Relaxed surfaces of Ca3ZrTi2N6 (Pmmn)

Miller indices refer to the conventional cell with roughly a = 11.4 Å, b = 3.8 Å, c = 7.5 Å. A slab's termination, or an adsorbate's site, needn't be the most stable one. Unless it was free, the lattice is the bulk crystal's, which may come from another functional.

A (001) slab (6 Ca, 12 N, 4 Ti and 2 Zr atoms), relaxed in RPBE:
24
Lattice="3.8991 0 0 0 11.612 0 0 0 20.71" pbc="T T F"
Ca 2.924 6.716 7.493
Ca 2.924 10.703 7.493
N 0.975 0.814 7.704
N 0.975 4.992 7.704
N 0.975 8.709 7.691
Ca 2.924 2.903 7.808
Ti 0.975 0.893 9.552
Ti 0.975 4.913 9.552
Zr 0.975 8.709 9.698
N 0.975 2.903 10.028
N 2.924 0.915 10.16
N 2.924 4.891 10.16
N 0.975 6.721 10.55
N 0.975 10.697 10.55
N 2.924 8.709 10.682
Zr 2.924 2.903 11.012
Ti 2.924 6.699 11.158
Ti 2.924 10.719 11.158
Ca 0.975 8.709 12.902
N 2.924 2.903 13.019
N 2.924 6.62 13.006
N 2.924 10.798 13.006
Ca 0.975 0.91 13.216
Ca 0.975 4.896 13.216

A (001) slab with C added as an adsorbate (1 C, 12 Ca, 24 N, 8 Ti and 4 Zr atoms, net moment 1.7 μB), relaxed in RPBE with the first 24 atoms held:
49
Lattice="7.7981 0 0 0 11.612 0 0 0 20.71" pbc="T T F"
Ca 2.924 6.716 6.243
Ca 6.823 6.716 6.243
Ca 2.924 10.703 6.243
Ca 6.823 10.703 6.243
N 0.975 8.709 6.441
N 4.874 8.709 6.441
N 0.975 0.814 6.454
N 4.874 0.814 6.454
N 0.975 4.992 6.454
N 4.874 4.992 6.454
Ca 2.924 2.903 6.558
Ca 6.823 2.903 6.558
Ti 0.975 0.893 8.302
Ti 4.874 0.893 8.302
Ti 0.975 4.913 8.302
Ti 4.874 4.913 8.302
Zr 0.975 8.709 8.448
Zr 4.874 8.709 8.448
N 0.975 2.903 8.778
N 4.874 2.903 8.778
N 2.924 0.915 8.91
N 6.823 0.915 8.91
N 2.924 4.891 8.91
N 6.823 4.891 8.91
N 0.962 6.708 9.332
N 4.865 6.733 9.277
N 0.967 10.685 9.295
N 4.864 10.709 9.334
N 2.921 8.703 9.424
N 6.819 8.716 9.42
Zr 2.951 2.895 9.746
Zr 6.884 2.918 9.788
Ti 2.906 6.673 9.902
Ti 6.801 6.706 9.89
Ti 2.911 10.715 9.9
Ti 6.806 10.741 9.898
Ca 4.782 8.405 11.64
N 7.315 3.021 11.748
Ca 0.945 9.047 11.66
N 3.025 6.581 11.758
N 6.681 6.619 11.759
N 2.832 10.73 11.766
N 6.89 10.852 11.771
N 3.256 2.792 11.878
Ca 0.764 5.115 12.026
Ca 4.766 0.509 12.127
Ca 0.804 0.968 12.1
Ca 4.861 4.975 12.114
C 3.49 2.723 13.109

A (001) slab with C added as an adsorbate (1 C, 12 Ca, 24 N, 8 Ti and 4 Zr atoms, net moment 1.7 μB), relaxed in RPBE with the first 24 atoms held:
49
Lattice="7.7981 0 0 0 11.612 0 0 0 20.71" pbc="T T F"
Ca 2.924 6.716 6.243
Ca 6.823 6.716 6.243
Ca 2.924 10.703 6.243
Ca 6.823 10.703 6.243
N 0.975 8.709 6.441
N 4.874 8.709 6.441
N 0.975 0.814 6.454
N 4.874 0.814 6.454
N 0.975 4.992 6.454
N 4.874 4.992 6.454
Ca 2.924 2.903 6.558
Ca 6.823 2.903 6.558
Ti 0.975 0.893 8.302
Ti 4.874 0.893 8.302
Ti 0.975 4.913 8.302
Ti 4.874 4.913 8.302
Zr 0.975 8.709 8.448
Zr 4.874 8.709 8.448
N 0.975 2.903 8.778
N 4.874 2.903 8.778
N 2.924 0.915 8.91
N 6.823 0.915 8.91
N 2.924 4.891 8.91
N 6.823 4.891 8.91
N 0.973 6.707 9.337
N 4.892 6.725 9.281
N 0.976 10.69 9.258
N 4.876 10.711 9.293
N 2.938 8.68 9.393
N 6.834 8.715 9.477
Zr 2.881 2.904 9.77
Zr 6.798 2.894 9.754
Ti 2.919 10.756 9.809
Ti 2.933 6.692 9.872
Ti 6.828 6.701 9.896
Ti 6.82 10.748 9.892
N 3.092 6.544 11.734
Ca 4.751 8.338 11.682
Ca 0.542 8.848 11.726
N 6.621 2.775 11.785
N 2.568 3.004 11.759
N 6.754 6.696 11.771
N 6.901 10.856 11.753
N 2.927 10.643 11.852
Ca 4.979 4.867 11.966
Ca 1.21 5.036 11.956
Ca 5.139 0.862 12.094
Ca 0.853 1.283 12.171
C 2.858 10.913 13.06

A (001) slab (12 Ca, 24 N, 8 Ti and 4 Zr atoms), relaxed in RPBE with the first 24 atoms held:
48
Lattice="7.7981 0 0 0 11.612 0 0 0 20.71" pbc="T T F"
Ca 2.924 6.716 6.243
Ca 6.823 6.716 6.243
Ca 2.924 10.703 6.243
Ca 6.823 10.703 6.243
N 0.975 8.709 6.441
N 4.874 8.709 6.441
N 0.975 0.814 6.454
N 4.874 0.814 6.454
N 0.975 4.992 6.454
N 4.874 4.992 6.454
Ca 2.924 2.903 6.558
Ca 6.823 2.903 6.558
Ti 0.975 0.893 8.302
Ti 4.874 0.893 8.302
Ti 0.975 4.913 8.302
Ti 4.874 4.913 8.302
Zr 0.975 8.709 8.448
Zr 4.874 8.709 8.448
N 0.975 2.903 8.778
N 4.874 2.903 8.778
N 2.924 0.915 8.91
N 6.823 0.915 8.91
N 2.924 4.891 8.91
N 6.823 4.891 8.91
N 0.963 6.703 9.318
N 4.868 6.734 9.271
N 0.968 10.685 9.272
N 4.862 10.717 9.321
N 2.921 8.703 9.42
N 6.821 8.716 9.424
Zr 2.966 2.887 9.771
Zr 6.865 2.92 9.771
Ti 2.905 6.668 9.903
Ti 6.809 6.705 9.893
Ti 2.908 10.712 9.894
Ti 6.802 10.749 9.903
N 3.049 6.517 11.746
N 6.685 6.605 11.746
Ca 4.822 8.251 11.696
Ca 0.916 9.163 11.694
N 2.78 10.814 11.748
N 6.942 10.898 11.747
N 3.282 2.751 11.755
N 7.181 3.054 11.754
Ca 4.671 0.728 11.971
Ca 0.897 1.081 12.001
Ca 4.791 4.719 12.004
Ca 0.772 5.069 11.973

A (011) slab with C added as an adsorbate (1 C, 18 Ca, 36 N, 12 Ti and 6 Zr atoms), relaxed in RPBE with the first 48 atoms held:
73
Lattice="8.7571 0 0 0 11.612 0 0 0 24.8074" pbc="T T F"
N 2.78 6.671 6.412
N 2.78 10.747 6.412
N 2.54 2.903 6.721
Ca 5.24 2.903 6.8
Ca 5.293 6.738 6.763
Ca 5.293 10.68 6.763
Zr 2.745 8.709 7
Ti 2.796 0.928 7.171
Ti 2.796 4.878 7.171
N 7.358 2.903 7.756
N 7.439 6.736 7.763
N 7.439 10.683 7.763
N 4.502 0.958 8.038
Zr 0.562 2.903 8.049
N 4.502 4.848 8.038
N 4.555 8.709 8.007
Ti 0.417 6.753 8.198
Ti 0.417 10.665 8.198
N 1.12 8.709 8.324
N 1.302 0.868 8.427
N 1.302 4.938 8.427
Ca 6.672 0.983 9.114
Ca 6.672 4.823 9.114
Ca 6.737 8.709 9.1
Ca 3.729 2.903 9.81
Ca 3.842 6.778 9.844
Ca 3.842 10.64 9.844
N 0.611 2.903 10.247
N 0.311 6.735 10.21
N 0.311 10.683 10.21
Ti 1.143 0.936 10.536
Ti 1.143 4.87 10.536
Zr 1.072 8.709 10.55
N 5.887 2.903 11.016
N 6.003 6.705 11.034
N 6.003 10.713 11.034
N 2.831 0.899 11.273
N 2.831 4.907 11.273
N 2.947 8.709 11.292
Zr 7.762 2.903 11.758
Ti 7.691 6.742 11.771
Ti 7.691 10.676 11.771
N 8.523 0.929 12.097
N 8.523 4.877 12.097
N 8.223 8.709 12.061
Ca 4.991 0.972 12.463
Ca 4.991 4.834 12.463
Ca 5.105 8.709 12.497
Ca 2.137 6.744 13.191
Ca 2.138 10.673 13.19
Ca 1.954 2.904 13.41
N 7.428 6.736 13.811
N 7.429 10.682 13.812
N 7.765 2.902 13.961
N 4.45 2.899 14.052
Ti 8.285 0.92 14.196
Ti 8.284 4.885 14.198
Zr 8.258 8.708 14.232
N 4.29 6.636 14.488
N 4.291 10.78 14.488
N 1.286 0.846 14.631
N 1.285 4.958 14.632
N 1.478 8.708 14.552
C 3.895 2.904 15.22
Ti 6.094 6.717 15.181
Ti 6.095 10.7 15.181
Zr 6.238 2.902 15.422
Ca 3.604 8.709 15.502
N 6.333 8.709 15.616
N 6.687 0.868 15.759
N 6.686 4.936 15.757
Ca 3.111 0.72 15.871
Ca 3.108 5.085 15.874

A (011) slab with C added as an adsorbate (1 C, 18 Ca, 36 N, 12 Ti and 6 Zr atoms, net moment 1 μB), relaxed in RPBE with the first 48 atoms held:
73
Lattice="8.7571 0 0 0 11.612 0 0 0 24.8074" pbc="T T F"
N 2.78 6.671 6.412
N 2.78 10.747 6.412
N 2.54 2.903 6.721
Ca 5.24 2.903 6.8
Ca 5.293 6.738 6.763
Ca 5.293 10.68 6.763
Zr 2.745 8.709 7
Ti 2.796 0.928 7.171
Ti 2.796 4.878 7.171
N 7.358 2.903 7.756
N 7.439 6.736 7.763
N 7.439 10.683 7.763
N 4.502 0.958 8.038
Zr 0.562 2.903 8.049
N 4.502 4.848 8.038
N 4.555 8.709 8.007
Ti 0.417 6.753 8.198
Ti 0.417 10.665 8.198
N 1.12 8.709 8.324
N 1.302 0.868 8.427
N 1.302 4.938 8.427
Ca 6.672 0.983 9.114
Ca 6.672 4.823 9.114
Ca 6.737 8.709 9.1
Ca 3.729 2.903 9.81
Ca 3.842 6.778 9.844
Ca 3.842 10.64 9.844
N 0.611 2.903 10.247
N 0.311 6.735 10.21
N 0.311 10.683 10.21
Ti 1.143 0.936 10.536
Ti 1.143 4.87 10.536
Zr 1.072 8.709 10.55
N 5.887 2.903 11.016
N 6.003 6.705 11.034
N 6.003 10.713 11.034
N 2.831 0.899 11.273
N 2.831 4.907 11.273
N 2.947 8.709 11.292
Zr 7.762 2.903 11.758
Ti 7.691 6.742 11.771
Ti 7.691 10.676 11.771
N 8.523 0.929 12.097
N 8.523 4.877 12.097
N 8.223 8.709 12.061
Ca 4.991 0.972 12.463
Ca 4.991 4.834 12.463
Ca 5.105 8.709 12.497
Ca 2.128 2.903 12.866
Ca 2.2 6.881 13.099
Ca 2.2 10.536 13.099
N 7.448 6.718 13.822
N 7.448 10.7 13.822
N 7.401 2.903 13.863
Ti 8.042 1.042 14.201
N 4.225 2.903 14.19
Ti 8.042 4.764 14.202
Zr 8.219 8.709 14.21
N 4.229 6.669 14.367
N 4.228 10.749 14.367
N 1.458 8.709 14.511
N 1.019 1.688 14.929
N 1.019 4.119 14.93
Ti 6.016 6.742 15.108
Ti 6.015 10.676 15.108
Zr 5.943 2.903 15.329
C 1.467 2.903 15.379
Ca 3.549 8.709 15.547
N 6.527 0.884 15.628
N 6.528 4.922 15.628
N 6.249 8.709 15.558
Ca 3.264 1.182 15.657
Ca 3.263 4.624 15.658

A (011) slab with C added as an adsorbate (1 C, 18 Ca, 36 N, 12 Ti and 6 Zr atoms), relaxed in RPBE with the first 48 atoms held:
73
Lattice="8.7571 0 0 0 11.612 0 0 0 24.8074" pbc="T T F"
N 2.78 6.671 6.412
N 2.78 10.747 6.412
N 2.54 2.903 6.721
Ca 5.24 2.903 6.8
Ca 5.293 6.738 6.763
Ca 5.293 10.68 6.763
Zr 2.745 8.709 7
Ti 2.796 0.928 7.171
Ti 2.796 4.878 7.171
N 7.358 2.903 7.756
N 7.439 6.736 7.763
N 7.439 10.683 7.763
N 4.502 0.958 8.038
Zr 0.562 2.903 8.049
N 4.502 4.848 8.038
N 4.555 8.709 8.007
Ti 0.417 6.753 8.198
Ti 0.417 10.665 8.198
N 1.12 8.709 8.324
N 1.302 0.868 8.427
N 1.302 4.938 8.427
Ca 6.672 0.983 9.114
Ca 6.672 4.823 9.114
Ca 6.737 8.709 9.1
Ca 3.729 2.903 9.81
Ca 3.842 6.778 9.844
Ca 3.842 10.64 9.844
N 0.611 2.903 10.247
N 0.311 6.735 10.21
N 0.311 10.683 10.21
Ti 1.143 0.936 10.536
Ti 1.143 4.87 10.536
Zr 1.072 8.709 10.55
N 5.887 2.903 11.016
N 6.003 6.705 11.034
N 6.003 10.713 11.034
N 2.831 0.899 11.273
N 2.831 4.907 11.273
N 2.947 8.709 11.292
Zr 7.762 2.903 11.758
Ti 7.691 6.742 11.771
Ti 7.691 10.676 11.771
N 8.523 0.929 12.097
N 8.523 4.877 12.097
N 8.223 8.709 12.061
Ca 4.991 0.972 12.463
Ca 4.991 4.834 12.463
Ca 5.105 8.709 12.497
Ca 2.087 2.876 13.218
Ca 2.154 6.78 13.185
Ca 2.159 10.635 13.192
N 7.525 6.664 13.865
N 7.512 10.752 13.91
N 7.704 2.906 13.982
Ti 8.393 0.945 14.085
Ti 8.417 4.846 14.094
Zr 8.265 8.72 14.24
N 4.31 6.75 14.269
N 4.343 10.67 14.312
N 4.295 2.842 14.396
N 1.387 0.92 14.542
N 1.402 4.856 14.538
N 1.473 8.712 14.549
Ti 6.03 6.727 15.1
Ti 5.996 10.576 15.214
Zr 6.082 2.984 15.366
Ca 3.543 8.699 15.536
N 6.301 8.676 15.54
Ca 3.505 4.865 15.572
Ca 3.351 0.912 15.661
N 6.064 4.963 15.904
C 5.904 1.025 16.569
N 5.35 11.602 16.963

A (011) slab (18 Ca, 36 N, 12 Ti and 6 Zr atoms), relaxed in RPBE with the first 48 atoms held:
72
Lattice="8.7571 0 0 0 11.612 0 0 0 24.8074" pbc="T T F"
N 2.78 6.671 6.412
N 2.78 10.747 6.412
N 2.54 2.903 6.721
Ca 5.24 2.903 6.8
Ca 5.293 6.738 6.763
Ca 5.293 10.68 6.763
Zr 2.745 8.709 7
Ti 2.796 0.928 7.171
Ti 2.796 4.878 7.171
N 7.358 2.903 7.756
N 7.439 6.736 7.763
N 7.439 10.683 7.763
N 4.502 0.958 8.038
Zr 0.562 2.903 8.049
N 4.502 4.848 8.038
N 4.555 8.709 8.007
Ti 0.417 6.753 8.198
Ti 0.417 10.665 8.198
N 1.12 8.709 8.324
N 1.302 0.868 8.427
N 1.302 4.938 8.427
Ca 6.672 0.983 9.114
Ca 6.672 4.823 9.114
Ca 6.737 8.709 9.1
Ca 3.729 2.903 9.81
Ca 3.842 6.778 9.844
Ca 3.842 10.64 9.844
N 0.611 2.903 10.247
N 0.311 6.735 10.21
N 0.311 10.683 10.21
Ti 1.143 0.936 10.536
Ti 1.143 4.87 10.536
Zr 1.072 8.709 10.55
N 5.887 2.903 11.016
N 6.003 6.705 11.034
N 6.003 10.713 11.034
N 2.831 0.899 11.273
N 2.831 4.907 11.273
N 2.947 8.709 11.292
Zr 7.762 2.903 11.758
Ti 7.691 6.742 11.771
Ti 7.691 10.676 11.771
N 8.523 0.929 12.097
N 8.523 4.877 12.097
N 8.223 8.709 12.061
Ca 4.991 0.972 12.463
Ca 4.991 4.834 12.463
Ca 5.105 8.709 12.497
Ca 2.097 2.903 13.207
Ca 2.162 6.79 13.193
Ca 2.162 10.628 13.193
N 7.534 6.674 13.881
N 7.534 10.744 13.881
N 7.718 2.903 13.982
Ti 8.418 0.947 14.109
Ti 8.418 4.859 14.109
N 4.279 2.903 14.299
N 4.332 6.764 14.27
Zr 8.272 8.709 14.258
N 4.332 10.654 14.27
N 1.397 0.93 14.543
N 1.397 4.877 14.543
N 1.476 8.709 14.552
Ti 6.039 6.734 15.135
Ti 6.039 10.684 15.135
Zr 6.089 2.903 15.305
Ca 3.541 0.932 15.544
Ca 3.541 4.874 15.544
Ca 3.593 8.709 15.508
N 6.296 8.709 15.585
N 6.054 0.865 15.893
N 6.054 4.941 15.893

A (301) slab (18 Ca, 36 N, 12 Ti and 6 Zr atoms), relaxed in RPBE:
72
Lattice="3.8991 0 0 0 26.2334 0 0 0 24.7501" pbc="T T F"
N 0.975 18.648 7.807
N 0.975 1.65 7.947
N 0.975 10.479 7.89
Ca 0.975 4.371 8.038
Ca 0.975 13.255 8.016
Ca 0.975 22.129 7.97
Zr 2.924 19.26 8.245
Ti 2.924 1.871 8.438
Ti 2.924 10.744 8.385
N 0.975 24.191 8.917
N 0.975 6.534 8.96
N 2.924 21.232 9.011
N 2.924 12.477 9.147
N 0.975 15.39 9.061
N 2.924 3.613 9.251
Zr 0.975 8.488 9.308
Ti 0.975 25.951 9.329
Ti 0.975 17.176 9.418
N 2.924 0.355 9.609
N 2.924 9.344 9.72
N 2.924 17.874 9.748
Ca 2.924 5.854 10.313
Ca 2.924 14.617 10.31
Ca 2.924 23.46 10.305
Ca 0.975 3.034 11.118
Ca 0.975 11.619 11.06
Ca 0.975 20.418 11.096
N 0.975 25.734 11.4
N 0.975 8.425 11.502
N 0.975 17.314 11.523
Zr 2.924 0.275 11.79
Ti 2.924 9.031 11.817
Ti 2.924 17.867 11.798
N 0.975 5.222 12.212
N 0.975 13.795 12.187
N 0.975 22.601 12.222
N 2.924 10.732 12.538
N 2.924 19.586 12.528
N 2.924 2.159 12.563
Ti 0.975 6.922 12.933
Zr 0.975 15.678 12.96
Ti 0.975 24.32 12.952
N 2.924 7.528 13.248
N 2.924 24.873 13.227
N 2.924 16.453 13.35
Ca 2.924 12.919 13.632
Ca 2.924 4.334 13.69
Ca 2.924 21.768 13.654
Ca 0.975 1.336 14.44
Ca 0.975 10.1 14.437
Ca 0.975 18.726 14.445
N 0.975 6.609 15.03
N 0.975 24.313 15.002
N 0.975 15.599 15.141
Ti 2.924 25.011 15.332
Zr 2.924 7.466 15.442
Ti 2.924 16.236 15.422
N 0.975 12.34 15.499
N 0.975 3.476 15.603
N 2.924 0.563 15.689
N 0.975 20.955 15.739
N 2.924 9.42 15.79
N 2.924 17.995 15.833
Ti 0.975 14.083 16.312
Ti 0.975 5.21 16.365
Zr 0.975 22.927 16.505
Ca 2.924 2.699 16.734
Ca 2.924 11.583 16.712
N 2.924 14.304 16.804
Ca 2.924 20.057 16.78
N 2.924 5.475 16.86
N 2.924 23.539 16.943

A (301) slab with C added as an adsorbate (1 C, 36 Ca, 72 N, 24 Ti and 12 Zr atoms, net moment 1 μB), relaxed in RPBE with the first 96 atoms held:
145
Lattice="7.7981 0 0 0 26.2334 0 0 0 24.7501" pbc="T T F"
N 0.975 10.479 6.64
N 4.874 10.479 6.64
N 0.975 18.648 6.557
N 4.874 18.648 6.557
N 0.975 1.65 6.697
N 4.874 1.65 6.697
Ca 0.975 22.129 6.72
Ca 4.874 22.129 6.72
Ca 0.975 4.371 6.788
Ca 4.874 4.371 6.788
Ca 0.975 13.255 6.766
Ca 4.874 13.255 6.766
Zr 2.924 19.26 6.995
Zr 6.823 19.26 6.995
Ti 2.924 10.744 7.135
Ti 6.823 10.744 7.135
Ti 2.924 1.871 7.188
Ti 6.823 1.871 7.188
N 0.975 6.534 7.71
N 4.874 6.534 7.71
N 0.975 24.191 7.667
N 4.874 24.191 7.667
N 0.975 15.39 7.811
N 4.874 15.39 7.811
N 2.924 21.232 7.761
N 6.823 21.232 7.761
N 2.924 12.477 7.897
N 6.823 12.477 7.897
N 2.924 3.613 8.001
N 6.823 3.613 8.001
Zr 0.975 8.488 8.058
Zr 4.874 8.488 8.058
Ti 0.975 25.951 8.079
Ti 4.874 25.951 8.079
Ti 0.975 17.176 8.168
Ti 4.874 17.176 8.168
N 2.924 0.355 8.359
N 6.823 0.355 8.359
N 2.924 9.344 8.47
N 6.823 9.344 8.47
N 2.924 17.874 8.498
N 6.823 17.874 8.498
Ca 2.924 5.854 9.063
Ca 6.823 5.854 9.063
Ca 2.924 14.617 9.06
Ca 6.823 14.617 9.06
Ca 2.924 23.46 9.055
Ca 6.823 23.46 9.055
Ca 0.975 11.619 9.81
Ca 4.874 11.619 9.81
Ca 0.975 20.418 9.846
Ca 4.874 20.418 9.846
Ca 0.975 3.034 9.868
Ca 4.874 3.034 9.868
N 0.975 25.734 10.15
N 4.874 25.734 10.15
N 0.975 8.425 10.252
N 4.874 8.425 10.252
N 0.975 17.314 10.273
N 4.874 17.314 10.273
Zr 2.924 0.275 10.54
Zr 6.823 0.275 10.54
Ti 2.924 17.867 10.548
Ti 6.823 17.867 10.548
Ti 2.924 9.031 10.567
Ti 6.823 9.031 10.567
N 0.975 13.795 10.937
N 4.874 13.795 10.937
N 0.975 5.222 10.962
N 4.874 5.222 10.962
N 0.975 22.601 10.972
N 4.874 22.601 10.972
N 2.924 2.159 11.313
N 6.823 2.159 11.313
N 2.924 10.732 11.288
N 6.823 10.732 11.288
N 2.924 19.586 11.278
N 6.823 19.586 11.278
Ti 0.975 6.922 11.683
Ti 4.874 6.922 11.683
Zr 0.975 15.678 11.71
Zr 4.874 15.678 11.71
Ti 0.975 24.32 11.702
Ti 4.874 24.32 11.702
N 2.924 7.528 11.998
N 6.823 7.528 11.998
N 2.924 24.873 11.977
N 6.823 24.873 11.977
N 2.924 16.453 12.1
N 6.823 16.453 12.1
Ca 2.924 4.334 12.44
Ca 6.823 4.334 12.44
Ca 2.924 12.919 12.382
Ca 6.823 12.919 12.382
Ca 2.924 21.768 12.404
Ca 6.823 21.768 12.404
Ca 4.873 10.065 12.903
Ca 0.975 10.213 12.873
Ca 4.874 1.359 13.157
Ca 0.974 18.737 13.179
Ca 4.874 18.761 13.171
Ca 0.975 1.274 13.257
N 0.975 6.059 13.583
N 4.874 24.243 13.743
N 4.873 6.758 13.836
N 0.975 24.3 13.756
N 4.874 15.501 13.894
N 0.975 15.59 13.914
N 0.976 12.341 14.119
Ti 2.933 16.224 14.138
Ti 6.815 16.225 14.138
Ti 2.941 24.974 14.078
Ti 6.807 24.974 14.078
Zr 2.671 7.263 14.222
Zr 7.077 7.262 14.222
N 4.875 12.124 14.226
N 4.873 3.515 14.326
N 2.974 0.516 14.444
N 6.773 0.516 14.445
N 0.975 20.925 14.483
N 4.874 20.915 14.493
N 0.975 3.237 14.596
N 2.939 17.969 14.572
N 6.808 17.97 14.571
C 0.977 8.761 14.898
N 2.225 9.332 14.93
N 7.527 9.33 14.932
Ti 0.976 14.044 15.027
Ti 4.875 13.97 15.027
Ti 4.874 5.28 15.08
Ti 0.975 5.013 15.181
Zr 0.975 22.903 15.252
Zr 4.874 22.885 15.266
Ca 2.99 2.597 15.543
Ca 6.758 2.598 15.542
Ca 2.853 11.619 15.465
Ca 6.898 11.618 15.465
N 2.936 14.116 15.543
N 6.813 14.116 15.543
Ca 2.923 20.036 15.533
Ca 6.825 20.036 15.533
N 2.913 5.498 15.584
N 6.835 5.498 15.583
N 2.926 23.497 15.701
N 6.822 23.498 15.7

A (301) slab with C added as an adsorbate (1 C, 36 Ca, 72 N, 24 Ti and 12 Zr atoms, net moment 1 μB), relaxed in RPBE with the first 96 atoms held:
145
Lattice="7.7981 0 0 0 26.2334 0 0 0 24.7501" pbc="T T F"
N 0.975 10.479 6.64
N 4.874 10.479 6.64
N 0.975 18.648 6.557
N 4.874 18.648 6.557
N 0.975 1.65 6.697
N 4.874 1.65 6.697
Ca 0.975 22.129 6.72
Ca 4.874 22.129 6.72
Ca 0.975 4.371 6.788
Ca 4.874 4.371 6.788
Ca 0.975 13.255 6.766
Ca 4.874 13.255 6.766
Zr 2.924 19.26 6.995
Zr 6.823 19.26 6.995
Ti 2.924 10.744 7.135
Ti 6.823 10.744 7.135
Ti 2.924 1.871 7.188
Ti 6.823 1.871 7.188
N 0.975 6.534 7.71
N 4.874 6.534 7.71
N 0.975 24.191 7.667
N 4.874 24.191 7.667
N 0.975 15.39 7.811
N 4.874 15.39 7.811
N 2.924 21.232 7.761
N 6.823 21.232 7.761
N 2.924 12.477 7.897
N 6.823 12.477 7.897
N 2.924 3.613 8.001
N 6.823 3.613 8.001
Zr 0.975 8.488 8.058
Zr 4.874 8.488 8.058
Ti 0.975 25.951 8.079
Ti 4.874 25.951 8.079
Ti 0.975 17.176 8.168
Ti 4.874 17.176 8.168
N 2.924 0.355 8.359
N 6.823 0.355 8.359
N 2.924 9.344 8.47
N 6.823 9.344 8.47
N 2.924 17.874 8.498
N 6.823 17.874 8.498
Ca 2.924 5.854 9.063
Ca 6.823 5.854 9.063
Ca 2.924 14.617 9.06
Ca 6.823 14.617 9.06
Ca 2.924 23.46 9.055
Ca 6.823 23.46 9.055
Ca 0.975 11.619 9.81
Ca 4.874 11.619 9.81
Ca 0.975 20.418 9.846
Ca 4.874 20.418 9.846
Ca 0.975 3.034 9.868
Ca 4.874 3.034 9.868
N 0.975 25.734 10.15
N 4.874 25.734 10.15
N 0.975 8.425 10.252
N 4.874 8.425 10.252
N 0.975 17.314 10.273
N 4.874 17.314 10.273
Zr 2.924 0.275 10.54
Zr 6.823 0.275 10.54
Ti 2.924 17.867 10.548
Ti 6.823 17.867 10.548
Ti 2.924 9.031 10.567
Ti 6.823 9.031 10.567
N 0.975 13.795 10.937
N 4.874 13.795 10.937
N 0.975 5.222 10.962
N 4.874 5.222 10.962
N 0.975 22.601 10.972
N 4.874 22.601 10.972
N 2.924 2.159 11.313
N 6.823 2.159 11.313
N 2.924 10.732 11.288
N 6.823 10.732 11.288
N 2.924 19.586 11.278
N 6.823 19.586 11.278
Ti 0.975 6.922 11.683
Ti 4.874 6.922 11.683
Zr 0.975 15.678 11.71
Zr 4.874 15.678 11.71
Ti 0.975 24.32 11.702
Ti 4.874 24.32 11.702
N 2.924 7.528 11.998
N 6.823 7.528 11.998
N 2.924 24.873 11.977
N 6.823 24.873 11.977
N 2.924 16.453 12.1
N 6.823 16.453 12.1
Ca 2.924 4.334 12.44
Ca 6.823 4.334 12.44
Ca 2.924 12.919 12.382
Ca 6.823 12.919 12.382
Ca 2.924 21.768 12.404
Ca 6.823 21.768 12.404
Ca 0.975 10.155 12.871
Ca 4.873 10.166 12.901
Ca 0.975 1.31 13.235
Ca 4.873 1.343 13.163
Ca 0.974 18.721 13.192
Ca 4.873 18.758 13.172
N 0.975 6.41 13.675
N 4.874 24.276 13.747
N 4.874 6.703 13.836
N 0.975 24.3 13.753
N 4.874 15.481 13.89
N 0.975 15.608 13.911
N 0.975 12.345 14.034
Ti 2.939 16.218 14.142
Ti 6.809 16.217 14.143
Ti 2.932 24.989 14.079
Ti 6.816 24.989 14.079
Zr 2.848 7.303 14.202
Zr 6.9 7.303 14.201
N 4.873 12.124 14.215
N 4.873 3.512 14.288
N 2.949 0.539 14.437
N 6.798 0.539 14.437
N 0.974 3.378 14.475
N 0.974 20.926 14.491
N 4.873 20.93 14.489
N 2.949 17.966 14.574
N 6.8 17.965 14.575
N 2.165 9.236 14.882
N 7.579 9.238 14.881
Ti 4.874 13.929 15.021
Ti 0.975 14.026 14.982
Ti 0.975 5.127 15.122
Ti 4.874 5.182 15.143
Zr 0.975 22.908 15.252
Zr 4.874 22.903 15.259
C 0.972 9.667 15.423
N 2.894 5.556 15.541
N 6.853 5.555 15.542
Ca 2.765 11.567 15.525
Ca 6.982 11.568 15.525
N 2.923 14.095 15.521
N 6.824 14.095 15.52
Ca 2.926 20.036 15.532
Ca 6.82 20.036 15.532
Ca 2.986 2.61 15.558
Ca 6.761 2.61 15.558
N 2.925 23.514 15.692
N 6.824 23.514 15.692
